Relaxed structures from a DFT study of O on P's site at the antiphase boundary on (110) in InP (F-43m)

They can include metastable forms and reference structures, such as a clean host or a free molecule. Learned potentials proposed many of the starting structures, and made any amorphous part.

A guest at one site (In96OP95, charge +1), relaxed in r2SCAN:
192
Lattice="0 11.8138 0 -12.5304 0 0 0 0 33.4291" pbc="T T T"
In -10.443 3.32 0.981
P -8.35 4.788 0.991
P -4.178 4.802 1.013
P -0.005 4.788 0.991
P -8.352 10.68 1
P -4.178 10.685 0.988
P -0.004 10.68 1
In -6.258 3.313 1.062
In -2.098 3.313 1.062
In -10.443 9.209 1.064
In -6.261 9.208 1.06
In -2.094 9.208 1.06
In -8.335 6.299 3.043
In -0.02 6.299 3.043
In -8.317 0.337 3.073
In -4.178 0.337 3.066
In -0.038 0.337 3.073
P -10.443 1.778 3.062
In -4.178 6.279 3.096
P -6.255 1.828 3.16
P -2.101 1.828 3.16
P -10.443 7.745 3.178
P -6.264 7.774 3.194
P -2.091 7.774 3.194
In -10.443 3.566 4.792
P -8.311 4.813 5.144
P -0.044 4.813 5.144
P -4.177 4.783 5.164
P -4.177 10.695 5.156
P -12.487 10.771 5.218
P -8.398 10.771 5.218
In -6.248 3.287 5.264
In -2.106 3.287 5.264
In -10.442 9.238 5.27
In -6.296 9.265 5.303
In -2.059 9.265 5.303
In -4.177 0.194 7.337
In -4.177 6.113 7.345
P -6.284 7.639 7.35
P -2.07 7.639 7.35
P -6.322 1.73 7.368
P -2.032 1.73 7.368
In -12.509 6.087 7.378
In -8.375 6.087 7.378
P -10.442 7.648 7.353
In -12.426 0.217 7.465
In -8.459 0.217 7.465
O -10.442 1.512 7.824
P -10.442 2.447 9.202
In -12.463 4.129 9.323
In -8.42 4.129 9.323
P -6.276 8.62 9.336
P -2.077 8.621 9.336
P -6.26 2.706 9.357
P -2.093 2.706 9.357
In -4.176 4.248 9.37
P -10.442 8.572 9.369
In -4.176 10.155 9.378
In -12.496 10.121 9.468
In -8.387 10.121 9.468
In -10.441 1.109 11.444
In -6.259 1.12 11.449
In -2.093 1.12 11.449
In -6.29 7.004 11.422
In -2.062 7.004 11.422
P -12.512 5.5 11.497
P -8.371 5.5 11.497
P -4.176 5.57 11.542
In -10.441 6.984 11.464
P -8.346 11.466 11.607
P -4.176 11.461 11.557
P -0.005 11.466 11.606
P -10.441 2.608 13.526
P -6.26 2.615 13.532
P -2.091 2.615 13.532
P -10.441 8.502 13.531
P -6.269 8.49 13.52
P -2.082 8.49 13.52
In -12.528 4.081 13.621
In -8.354 4.081 13.621
In -4.176 4.093 13.627
In -4.176 9.964 13.622
In -8.346 9.968 13.661
In -0.005 9.968 13.661
In -10.441 1.128 15.626
In -6.259 1.128 15.627
In -2.092 1.128 15.627
In -10.441 7.033 15.637
In -6.263 7.031 15.633
In -2.088 7.031 15.633
P -12.529 5.56 15.694
P -8.352 5.56 15.694
P -4.175 5.561 15.706
P -8.351 11.47 15.712
P -4.175 11.458 15.689
P 0 11.47 15.712
P -10.441 2.61 17.71
P -6.263 2.608 17.712
P -2.088 2.608 17.712
P -10.441 8.52 17.716
P -6.264 8.519 17.712
P -2.086 8.519 17.712
In -8.351 4.082 17.79
In -4.175 4.082 17.798
In 0.001 4.082 17.79
In -8.352 9.993 17.805
In -4.175 9.992 17.793
In 0.001 9.993 17.805
In -10.441 1.133 19.791
In -6.263 1.132 19.793
In -2.087 1.132 19.793
In -10.441 7.037 19.792
In -6.264 7.039 19.791
In -2.087 7.039 19.791
P -8.352 5.565 19.881
P -4.175 5.566 19.886
P 0.001 5.565 19.881
P -12.529 11.475 19.892
P -8.353 11.475 19.892
P -4.175 11.473 19.884
P -10.441 2.611 21.861
P -6.264 2.61 21.864
P -2.088 2.61 21.864
P -10.441 8.515 21.864
P -6.264 8.516 21.863
P -2.088 8.516 21.863
In -8.352 4.075 21.979
In -4.176 4.075 21.982
In 0.001 4.075 21.979
In -8.353 9.98 21.984
In -4.176 9.981 21.98
In 0.001 9.98 21.984
In -10.442 1.285 24.039
In -6.265 1.286 24.043
In -2.088 1.286 24.043
In -10.442 7.193 24.044
In -6.264 7.193 24.043
In -2.088 7.193 24.043
P -8.353 5.658 24.062
P -4.176 5.657 24.066
P 0 5.658 24.062
P -8.353 11.564 24.066
P -4.176 11.564 24.063
P 0 11.564 24.066
In -10.442 3.147 26.063
In -6.266 3.145 26.071
In -2.088 3.145 26.071
P -8.354 4.682 26.054
P -4.177 4.681 26.058
P 0 4.682 26.054
In -10.442 9.052 26.072
In -6.264 9.052 26.071
In -2.089 9.052 26.071
P -8.353 10.587 26.058
P -4.177 10.589 26.055
P 0 10.587 26.058
In -8.352 0.357 28.135
In -4.177 0.359 28.132
In -0.002 0.357 28.135
In -8.354 6.268 28.131
In -4.177 6.265 28.136
In -0.001 6.268 28.131
P -10.442 1.82 28.243
P -6.266 1.824 28.256
P -2.089 1.824 28.256
P -10.442 7.732 28.259
P -6.265 7.731 28.257
P -2.09 7.731 28.257
P -8.354 4.775 30.231
P -4.178 4.774 30.238
P -0.002 4.775 30.231
P -8.353 10.682 30.239
P -4.178 10.684 30.235
P -0.003 10.682 30.239
In -10.443 3.305 30.3
In -6.266 3.301 30.323
In -2.089 3.301 30.323
In -10.443 9.211 30.326
In -6.264 9.209 30.324
In -2.091 9.209 30.324
In -8.345 0.346 32.328
In -0.011 0.346 32.328
In -4.178 0.351 32.321
In -8.353 6.26 32.315
In -4.178 6.254 32.326
In -0.003 6.26 32.315
P -10.443 1.811 32.372
P -6.264 1.829 32.412
P -2.092 1.829 32.412
P -10.443 7.73 32.41
P -6.265 7.729 32.408
P -2.091 7.729 32.408

A guest at one site (In96OP95, charge +1), relaxed in r2SCAN:
192
Lattice="0 11.8138 0 -12.5304 0 0 0 0 33.4291" pbc="T T T"
In -10.444 3.236 1.002
P -8.353 4.706 1.014
P -4.178 4.701 1.025
P -0.004 4.705 1.014
P -8.35 10.585 0.997
P -4.178 10.588 1.024
P -0.006 10.585 0.996
In -6.269 3.224 1.09
In -2.088 3.224 1.09
In -10.443 9.116 1.084
In -6.27 9.11 1.091
In -2.087 9.11 1.09
P -10.444 1.708 3.022
In -8.355 0.246 3.074
In -0.002 0.245 3.074
In -4.179 0.275 3.089
In -12.514 6.139 3.132
In -8.373 6.139 3.132
In -4.178 6.19 3.101
P -6.271 1.742 3.186
P -2.086 1.742 3.186
P -10.444 7.64 3.19
P -6.287 7.637 3.203
P -2.07 7.637 3.202
In -10.444 3.047 5.175
P -12.479 4.64 5.217
P -8.409 4.64 5.217
P -4.178 4.724 5.197
In -10.444 9.189 5.237
P -4.179 10.616 5.18
P -12.527 10.662 5.206
P -8.361 10.661 5.206
In -6.268 3.252 5.271
In -2.088 3.251 5.271
In -6.295 9.178 5.266
In -2.062 9.178 5.266
O -10.443 1.356 6.437
In -4.178 0.211 7.31
In -12.178 0.405 7.277
In -8.708 0.405 7.276
In -4.178 6.126 7.335
P -6.36 1.696 7.376
P -1.996 1.695 7.376
In -12.498 6.025 7.382
In -8.39 6.025 7.382
P -10.444 7.614 7.366
P -6.307 7.607 7.375
P -2.05 7.608 7.375
P -10.443 2.486 9.33
P -6.295 2.754 9.31
P -2.061 2.753 9.31
P -10.443 8.635 9.322
P -6.332 8.718 9.288
P -2.023 8.718 9.288
In -12.435 10.297 9.318
In -8.452 10.297 9.318
In -12.373 4.136 9.425
In -8.514 4.136 9.426
In -4.177 4.246 9.361
In -4.178 10.172 9.357
In -6.278 1.185 11.425
In -2.078 1.185 11.425
In -10.443 7.084 11.445
In -6.291 7.12 11.399
In -2.064 7.12 11.399
In -10.443 1.266 11.524
P -8.355 5.621 11.515
P 0 5.621 11.515
P -4.177 5.665 11.486
P -12.514 11.549 11.544
P -8.372 11.548 11.544
P -4.178 11.537 11.51
P -6.262 2.697 13.506
P -2.093 2.697 13.506
P -10.443 8.592 13.522
P -6.264 8.585 13.513
P -2.091 8.585 13.513
P -10.442 2.71 13.621
In -8.352 4.172 13.623
In -4.177 4.182 13.583
In -0.002 4.172 13.622
In -8.349 10.06 13.606
In -4.178 10.061 13.602
In -0.007 10.06 13.606
In -6.266 1.209 15.605
In -2.089 1.208 15.605
In -10.443 7.113 15.62
In -6.261 7.113 15.618
In -2.094 7.113 15.617
In -10.443 1.197 15.668
P -8.349 5.646 15.703
P -4.177 5.633 15.682
P -0.005 5.645 15.702
P -8.35 11.539 15.689
P -4.177 11.544 15.678
P -0.005 11.539 15.689
P -10.442 2.676 17.747
P -6.266 2.67 17.707
P -2.089 2.67 17.707
P -10.442 8.584 17.714
P -6.261 8.582 17.712
P -2.093 8.582 17.712
In -8.352 4.148 17.785
In -4.177 4.144 17.772
In -0.002 4.148 17.785
In -8.35 10.055 17.779
In -4.177 10.061 17.775
In -0.004 10.055 17.779
In -10.442 1.176 19.803
In -6.267 1.18 19.781
In -2.088 1.18 19.781
In -10.442 7.087 19.782
In -6.263 7.086 19.782
In -2.092 7.086 19.782
P -8.352 5.615 19.889
P -4.177 5.608 19.88
P -0.002 5.615 19.888
P -8.353 11.516 19.887
P -4.177 11.521 19.883
P -0.002 11.516 19.887
P -10.442 2.638 21.882
P -6.266 2.635 21.871
P -2.088 2.635 21.871
P -10.442 8.542 21.872
P -6.263 8.541 21.872
P -2.091 8.541 21.872
In -8.353 4.104 21.974
In -4.177 4.101 21.97
In -0.001 4.104 21.974
In -8.352 10.006 21.972
In -4.177 10.011 21.971
In -0.002 10.006 21.972
In -10.442 1.288 24.046
In -6.267 1.292 24.043
In -2.088 1.292 24.043
In -10.442 7.199 24.044
In -6.263 7.199 24.044
In -2.091 7.199 24.044
P -8.353 5.664 24.075
P -4.177 5.659 24.073
P -0.002 5.664 24.075
P -8.354 11.566 24.073
P -4.177 11.569 24.074
P -0.001 11.566 24.073
In -10.443 3.136 26.076
In -6.267 3.132 26.086
In -2.088 3.132 26.086
P -8.354 4.671 26.057
P -4.177 4.668 26.056
P -0.001 4.671 26.057
In -10.443 9.038 26.087
In -6.264 9.039 26.086
In -2.091 9.039 26.086
P -8.353 10.574 26.055
P -4.177 10.578 26.057
P -0.002 10.574 26.055
In -8.354 0.321 28.154
In -4.178 0.323 28.16
In -0.002 0.321 28.154
P -10.443 1.787 28.239
In -8.352 6.23 28.16
In -4.178 6.226 28.16
In -0.003 6.23 28.16
P -6.267 1.789 28.258
P -2.089 1.789 28.258
P -10.443 7.695 28.258
P -6.263 7.696 28.258
P -2.092 7.696 28.258
P -8.352 4.72 30.246
P -4.178 4.714 30.247
P -0.004 4.72 30.246
P -8.353 10.624 30.239
P -4.178 10.63 30.249
P -0.003 10.624 30.239
In -10.443 3.249 30.316
In -6.267 3.241 30.35
In -2.089 3.241 30.35
In -10.443 9.153 30.346
In -6.263 9.153 30.347
In -2.092 9.153 30.346
In -8.352 0.273 32.346
In -0.004 0.273 32.346
In -4.178 0.269 32.364
P -10.443 1.745 32.367
P -6.264 1.75 32.425
P -2.092 1.75 32.425
In -8.35 6.188 32.353
In -4.178 6.176 32.353
In -0.006 6.188 32.353
P -10.443 7.656 32.413
P -6.26 7.656 32.415
P -2.096 7.656 32.415

A guest at one site (In96OP95, charge +1), relaxed in r2SCAN:
192
Lattice="0 11.8138 0 -12.5304 0 0 0 0 33.4291" pbc="T T T"
P -8.35 4.76 1.003
P -4.177 4.76 1.003
P -12.529 10.655 1.019
In -10.435 3.281 1.071
In -6.263 3.284 1.065
In -2.092 3.281 1.071
P -12.529 4.745 1.106
In -10.463 9.151 1.116
In -6.263 9.225 1.094
In -2.063 9.151 1.116
P -8.386 10.668 1.051
P -4.141 10.668 1.051
In -12.529 0.336 3.074
In -8.374 0.379 3.106
In -4.152 0.38 3.106
In -8.339 6.24 3.074
In -4.187 6.24 3.074
P -6.263 1.824 3.179
P -10.49 1.871 3.213
P -2.037 1.871 3.213
P -10.471 7.646 3.237
P -2.056 7.646 3.237
P -6.263 7.725 3.178
In -12.529 6.11 3.268
O -12.529 4.767 5.118
P -8.401 4.776 5.15
P -4.126 4.775 5.15
P -12.529 10.686 5.152
P -8.362 10.692 5.155
P -4.165 10.692 5.155
In -6.263 3.3 5.272
In -10.599 3.431 5.262
In -1.927 3.431 5.262
In -10.442 9.221 5.262
In -6.263 9.234 5.255
In -2.084 9.221 5.262
In -12.529 5.937 7.129
In -12.528 0.196 7.333
In -8.385 0.237 7.311
In -4.141 0.237 7.311
P -10.487 1.795 7.322
P -2.039 1.795 7.322
In -8.337 6.107 7.324
In -4.19 6.107 7.324
P -10.46 7.586 7.284
P -2.067 7.586 7.283
P -6.263 7.658 7.331
P -6.263 1.734 7.356
P -10.427 2.715 9.332
P -6.263 2.71 9.346
P -2.1 2.715 9.332
In -12.529 4.194 9.328
P -10.468 8.567 9.282
P -2.059 8.567 9.282
P -6.264 8.656 9.309
In -12.529 10.134 9.344
In -8.393 10.153 9.329
In -4.134 10.153 9.329
In -8.339 4.262 9.362
In -4.188 4.262 9.362
In -10.443 1.122 11.431
In -6.264 1.115 11.421
In -2.084 1.122 11.432
In -10.433 7.042 11.414
In -2.094 7.042 11.414
In -6.263 7.072 11.418
P -12.529 5.584 11.467
P -8.341 5.586 11.535
P -4.185 5.586 11.535
P -12.529 11.465 11.52
P -8.36 11.464 11.517
P -4.167 11.464 11.517
P -10.439 2.632 13.504
P -6.263 2.615 13.508
P -2.088 2.632 13.504
P -10.443 8.53 13.507
P -6.264 8.542 13.519
P -2.084 8.53 13.507
In -12.529 4.106 13.57
In -8.344 4.102 13.612
In -4.183 4.102 13.612
In -12.529 10.006 13.615
In -8.357 10.007 13.615
In -4.17 10.007 13.615
In -6.263 1.148 15.619
In -10.442 1.156 15.615
In -2.085 1.156 15.615
In -10.44 7.053 15.612
In -6.263 7.057 15.619
In -2.087 7.053 15.612
P -12.529 5.576 15.659
P -8.35 5.579 15.688
P -4.177 5.579 15.688
P -12.529 11.49 15.685
P -8.356 11.49 15.685
P -4.171 11.49 15.685
P -10.44 2.629 17.705
P -6.263 2.625 17.708
P -2.086 2.629 17.705
P -10.442 8.531 17.702
P -6.263 8.536 17.706
P -2.085 8.531 17.702
In -12.529 4.104 17.77
In -8.351 4.102 17.787
In -4.176 4.102 17.787
In -12.529 10.009 17.783
In -8.354 10.009 17.783
In -4.172 10.009 17.783
In -10.442 1.146 19.788
In -6.263 1.142 19.789
In -2.085 1.146 19.788
In -10.441 7.051 19.787
In -6.263 7.053 19.788
In -2.086 7.051 19.787
P -12.529 5.575 19.874
P -8.351 5.577 19.883
P -4.176 5.577 19.883
P -12.529 11.482 19.881
P -8.354 11.483 19.882
P -4.173 11.483 19.882
P -10.441 2.615 21.867
P -6.263 2.612 21.868
P -2.086 2.615 21.867
P -10.441 8.519 21.868
P -6.263 8.523 21.867
P -2.086 8.519 21.868
In -12.529 4.083 21.98
In -8.351 4.081 21.981
In -4.176 4.081 21.981
In -12.529 9.987 21.981
In -8.353 9.987 21.981
In -4.173 9.987 21.981
In -10.441 1.286 24.049
In -6.263 1.284 24.05
In -2.086 1.286 24.049
In -6.263 7.195 24.048
P -12.529 5.656 24.081
P -8.351 5.656 24.072
P -4.176 5.656 24.072
In -10.44 7.193 24.051
In -2.087 7.193 24.051
P -12.529 11.562 24.073
P -8.353 11.562 24.074
P -4.174 11.562 24.074
In -10.44 3.139 26.084
In -6.263 3.137 26.084
In -2.086 3.139 26.084
P -12.529 4.676 26.075
P -8.351 4.676 26.064
P -4.176 4.676 26.064
In -10.441 9.043 26.089
In -6.263 9.048 26.084
In -2.085 9.043 26.089
P -12.529 10.584 26.067
P -8.354 10.584 26.068
P -4.173 10.584 26.068
In -8.355 0.348 28.155
In -4.171 0.348 28.155
In -12.528 0.35 28.151
In -12.528 6.247 28.177
In -8.349 6.25 28.151
In -4.177 6.25 28.151
P -10.442 1.819 28.273
P -6.263 1.81 28.269
P -2.085 1.819 28.273
P -10.44 7.714 28.275
P -6.263 7.72 28.268
P -2.087 7.714 28.275
P -12.529 10.663 30.25
In -10.439 3.288 30.349
In -6.263 3.271 30.349
In -2.087 3.289 30.349
P -12.528 4.766 30.302
P -8.346 4.758 30.255
P -4.181 4.758 30.255
In -10.443 9.186 30.349
In -6.263 9.194 30.34
In -2.083 9.186 30.349
P -8.356 10.663 30.255
P -4.17 10.663 30.255
In -12.529 0.318 32.343
In -8.342 6.243 32.341
In -4.184 6.243 32.341
In -8.361 0.309 32.358
In -4.165 0.309 32.358
P -10.442 1.797 32.428
P -6.263 1.779 32.432
P -2.084 1.797 32.428
In -12.528 6.239 32.411
P -10.438 7.708 32.441
P -6.263 7.734 32.437
P -2.088 7.707 32.441

A guest at one site (In96OP95, charge +1), relaxed in r2SCAN:
192
Lattice="0 11.8138 0 -12.5304 0 0 0 0 33.4291" pbc="T T T"
P -4.176 4.781 1.01
P -12.481 10.737 1.037
P -8.401 10.738 1.037
P -4.176 10.676 1
In -6.251 3.293 1.073
In -2.101 3.293 1.073
P -12.498 4.702 1.054
P -8.384 4.702 1.055
In -10.441 9.195 1.082
In -6.292 9.238 1.11
In -2.059 9.238 1.11
In -10.441 3.169 1.221
In -4.176 0.34 3.066
In -12.368 0.475 3.073
In -8.514 0.476 3.073
O -10.441 1.821 3.125
In -12.526 6.243 3.083
In -8.356 6.243 3.083
In -4.176 6.269 3.08
P -6.312 1.822 3.17
P -2.04 1.822 3.169
P -10.441 7.721 3.179
P -6.28 7.731 3.182
P -2.072 7.731 3.182
In -10.441 3.148 5.088
P -12.49 4.69 5.098
P -8.392 4.69 5.098
P -4.176 4.782 5.144
P -4.176 10.704 5.146
P -12.47 10.763 5.117
P -8.412 10.763 5.117
In -6.292 9.272 5.236
In -2.06 9.272 5.236
In -6.252 3.305 5.265
In -2.099 3.305 5.265
In -10.441 9.221 5.267
In -8.329 0.174 7.35
In -4.176 0.194 7.343
In -0.022 0.174 7.35
P -10.441 1.66 7.294
P -6.259 1.734 7.349
P -2.092 1.734 7.349
In -12.509 6.06 7.294
In -8.373 6.06 7.294
In -4.176 6.134 7.31
P -10.441 7.627 7.327
P -6.292 7.646 7.298
P -2.059 7.646 7.298
P -10.44 2.708 9.26
P -6.253 2.716 9.336
P -2.097 2.716 9.336
P -10.44 8.599 9.323
P -6.27 8.586 9.312
P -2.081 8.586 9.312
In -4.175 10.125 9.348
In -8.345 4.238 9.352
In -0.005 4.238 9.352
In -4.175 4.271 9.355
In -8.345 10.125 9.369
In -0.005 10.125 9.369
In -10.44 1.137 11.398
In -6.255 1.128 11.426
In -2.094 1.128 11.426
In -10.44 7.032 11.428
In -6.268 7.028 11.425
In -2.082 7.028 11.426
P -12.524 5.561 11.528
P -8.356 5.561 11.528
P -4.175 5.571 11.542
P -12.528 11.482 11.525
P -8.352 11.482 11.525
P -4.175 11.461 11.524
P -10.44 2.619 13.502
P -6.262 2.62 13.518
P -2.087 2.62 13.518
P -10.44 8.533 13.513
P -6.267 8.532 13.51
P -2.082 8.532 13.51
In -12.528 4.093 13.615
In -8.352 4.093 13.615
In -4.174 4.094 13.622
In -12.526 10.011 13.614
In -8.354 10.011 13.614
In -4.174 10.002 13.615
In -10.44 1.147 15.614
In -6.261 1.146 15.622
In -2.087 1.146 15.622
In -10.44 7.055 15.618
In -6.265 7.056 15.616
In -2.083 7.056 15.617
P -12.527 5.577 15.689
P -8.352 5.577 15.689
P -4.174 5.582 15.691
P -12.528 11.486 15.692
P -8.351 11.486 15.692
P -4.174 11.482 15.692
P -10.439 2.624 17.708
P -6.262 2.626 17.711
P -2.087 2.626 17.711
P -10.439 8.531 17.71
P -6.264 8.531 17.709
P -2.085 8.532 17.709
In -12.528 4.101 17.787
In -8.351 4.101 17.787
In -4.174 4.103 17.788
In -12.527 10.008 17.789
In -8.352 10.008 17.789
In -4.174 10.006 17.789
In -10.439 1.146 19.794
In -6.262 1.144 19.791
In -2.087 1.144 19.791
In -10.439 7.05 19.791
In -6.264 7.051 19.791
In -2.085 7.051 19.791
P -12.527 5.575 19.887
P -8.351 5.575 19.887
P -4.174 5.578 19.887
P -12.528 11.484 19.887
P -8.351 11.484 19.887
P -4.174 11.482 19.887
P -10.439 2.615 21.879
P -6.262 2.615 21.871
P -2.086 2.615 21.871
P -10.439 8.52 21.872
P -6.264 8.521 21.872
P -2.084 8.521 21.872
In -12.528 4.082 21.985
In -8.351 4.082 21.985
In -4.174 4.083 21.983
In -12.527 9.988 21.983
In -8.352 9.988 21.983
In -4.174 9.986 21.983
In -6.261 1.286 24.049
In -2.088 1.286 24.049
In -10.44 1.287 24.061
P -12.527 5.654 24.082
P -8.352 5.654 24.082
P -4.174 5.659 24.076
In -10.44 7.193 24.053
In -6.265 7.194 24.053
In -2.084 7.194 24.053
P -12.528 11.566 24.077
P -8.351 11.566 24.077
P -4.174 11.561 24.076
In -10.44 3.135 26.11
In -6.26 3.138 26.085
In -2.089 3.138 26.085
P -12.529 4.673 26.073
P -8.351 4.673 26.073
P -4.175 4.679 26.067
In -6.266 9.048 26.089
In -2.083 9.048 26.089
In -10.44 9.05 26.085
P -12.528 10.59 26.07
P -8.352 10.59 26.07
P -4.175 10.583 26.069
In -4.175 6.258 28.149
In -4.175 0.34 28.155
In -8.349 0.355 28.154
In -0.001 0.355 28.154
In -12.526 6.253 28.156
In -8.354 6.253 28.156
P -10.44 1.817 28.309
P -6.257 1.818 28.275
P -2.093 1.818 28.275
P -10.44 7.721 28.269
P -6.267 7.719 28.274
P -2.083 7.719 28.274
P -12.528 10.663 30.25
P -8.353 10.663 30.25
In -6.254 3.298 30.344
In -2.096 3.298 30.344
P -12.529 4.761 30.265
P -8.352 4.761 30.265
P -4.175 4.79 30.267
In -10.44 9.187 30.344
P -4.175 10.648 30.255
In -10.44 3.293 30.392
In -6.272 9.178 30.356
In -2.078 9.178 30.355
In -8.345 0.332 32.328
In -4.176 0.333 32.327
In -0.006 0.332 32.327
P -6.26 1.811 32.42
P -2.091 1.811 32.42
In -12.507 6.208 32.373
In -8.374 6.208 32.372
In -4.176 6.279 32.36
P -10.441 7.711 32.436
P -10.441 1.789 32.491
P -6.298 7.722 32.466
P -2.053 7.722 32.465

A guest at one site (In96OP95, charge +1), relaxed in r2SCAN:
192
Lattice="0 11.8138 0 -12.5304 0 0 0 0 33.4291" pbc="T T T"
P -8.4 4.775 0.999
P -4.129 4.775 0.999
O 0 4.769 1.014
P -8.364 10.683 1
P -4.166 10.683 1
P 0 10.671 0.996
In -6.265 3.288 1.078
In -10.595 3.416 1.07
In -1.934 3.417 1.07
In -10.441 9.199 1.079
In -6.265 9.215 1.077
In -2.089 9.199 1.079
In 0 6.111 2.916
In -8.38 0.387 3.044
In -4.15 0.388 3.044
In 0 0.338 3.069
P -10.492 1.881 3.133
P -2.038 1.881 3.132
In -8.342 6.251 3.077
In -4.188 6.251 3.077
P -10.477 7.656 3.119
P -2.053 7.656 3.119
P -6.265 1.825 3.172
P -6.265 7.735 3.168
P 0 4.738 5.068
P -8.351 4.776 5.147
P -4.179 4.776 5.147
P -8.391 10.69 5.103
P -4.139 10.69 5.103
P 0 10.676 5.134
In -10.464 9.18 5.232
In -2.065 9.18 5.232
In -6.265 9.259 5.245
In -10.43 3.301 5.277
In -6.265 3.31 5.275
In -2.099 3.301 5.277
In -8.359 0.171 7.313
In -4.171 0.171 7.313
In 0 0.18 7.328
P -10.44 1.718 7.342
P -6.265 1.71 7.333
P -2.089 1.718 7.342
In -8.338 6.105 7.33
In -4.191 6.105 7.33
In 0 6.093 7.261
P -10.439 7.626 7.329
P -2.091 7.626 7.329
P -6.265 7.665 7.329
P -10.439 2.71 9.325
P -6.265 2.69 9.326
P -2.091 2.71 9.325
In 0.001 4.239 9.324
P -10.444 8.606 9.321
P -6.265 8.615 9.334
P -2.085 8.606 9.321
In -8.343 4.242 9.358
In -4.186 4.242 9.358
In -8.355 10.145 9.358
In -4.174 10.145 9.358
In 0.001 10.144 9.362
In -10.443 1.133 11.427
In -6.265 1.124 11.428
In -2.087 1.133 11.427
In -10.44 7.034 11.422
In -6.265 7.035 11.429
In -2.09 7.034 11.422
P -8.352 5.567 11.536
P -4.178 5.567 11.536
P 0 5.568 11.505
P -8.357 11.476 11.532
P -4.172 11.476 11.532
P 0 11.478 11.534
P -10.442 2.626 13.518
P -6.265 2.621 13.519
P -2.087 2.626 13.518
P -10.443 8.529 13.515
P -6.265 8.533 13.518
P -2.087 8.529 13.515
In -8.352 4.098 13.62
In -4.178 4.098 13.62
In 0 4.102 13.601
In -8.356 10.005 13.616
In -4.174 10.005 13.616
In 0 10.005 13.616
In -10.443 1.149 15.62
In -6.265 1.146 15.621
In -2.087 1.149 15.62
In -10.442 7.054 15.619
In -6.265 7.057 15.621
In -2.088 7.054 15.619
P -8.353 5.58 15.695
P -4.177 5.58 15.695
P 0 5.578 15.685
P -8.355 11.486 15.694
P -4.175 11.486 15.694
P 0 11.485 15.694
P -10.442 2.626 17.713
P -6.265 2.624 17.713
P -2.088 2.626 17.713
P -10.442 8.53 17.714
P -6.265 8.534 17.713
P -2.088 8.53 17.714
In -8.353 4.101 17.79
In -4.177 4.101 17.79
In 0 4.102 17.786
In -8.355 10.008 17.789
In -4.175 10.008 17.789
In 0 10.007 17.789
In -10.443 1.144 19.792
In -6.265 1.141 19.791
In -2.087 1.144 19.792
In -10.442 7.05 19.794
In -6.265 7.052 19.792
In -2.088 7.05 19.794
P -8.353 5.576 19.89
P -4.177 5.576 19.89
P 0 5.575 19.893
P -8.356 11.482 19.89
P -4.175 11.482 19.89
P 0 11.482 19.89
P -10.443 2.616 21.874
P -6.265 2.61 21.873
P -2.088 2.616 21.874
P -10.443 8.517 21.879
P -6.265 8.522 21.874
P -2.087 8.517 21.879
In -8.352 4.079 21.982
In -4.179 4.079 21.982
In 0 4.084 21.994
In -8.356 9.987 21.985
In -4.174 9.987 21.985
In 0 9.986 21.985
In -6.265 7.192 24.05
In -10.442 1.288 24.05
In -6.265 1.283 24.051
In -2.088 1.288 24.05
P -8.351 5.652 24.079
P -4.18 5.652 24.079
P 0 5.653 24.108
In -10.44 7.187 24.058
In -2.09 7.187 24.058
P -8.356 11.562 24.082
P -4.174 11.562 24.082
P 0 11.565 24.079
In -10.438 3.141 26.086
In -6.265 3.129 26.091
In -2.092 3.141 26.086
P -8.348 4.68 26.074
P -4.182 4.679 26.074
P 0 4.673 26.105
In -10.445 9.043 26.09
In -6.265 9.047 26.083
In -2.086 9.043 26.09
P -8.356 10.58 26.073
P -4.174 10.58 26.073
P 0 10.582 26.069
In -8.343 6.268 28.148
In -4.188 6.268 28.148
In -8.362 0.332 28.165
In -4.168 0.331 28.165
In 0 0.34 28.151
In 0 6.257 28.209
P -10.444 1.81 28.269
P -6.265 1.792 28.276
P -2.086 1.81 28.269
P -10.441 7.72 28.283
P -2.089 7.72 28.283
P -6.265 7.753 28.286
P -8.35 4.767 30.242
P -4.18 4.767 30.242
In -10.435 3.291 30.326
In -6.265 3.29 30.326
In -2.095 3.291 30.326
P 0 4.751 30.343
P -8.39 10.676 30.294
P -4.14 10.676 30.294
P 0 10.661 30.261
In -10.467 9.156 30.376
In -6.265 9.236 30.361
In -2.064 9.155 30.376
In 0 0.335 32.337
In -8.34 6.242 32.333
In -4.19 6.242 32.333
In -8.379 0.38 32.369
In -4.152 0.38 32.369
P -6.265 1.825 32.418
P -10.494 1.878 32.448
P -2.037 1.878 32.448
P -6.265 7.73 32.423
In 0 6.114 32.525
P -10.472 7.648 32.477
P -2.059 7.648 32.477
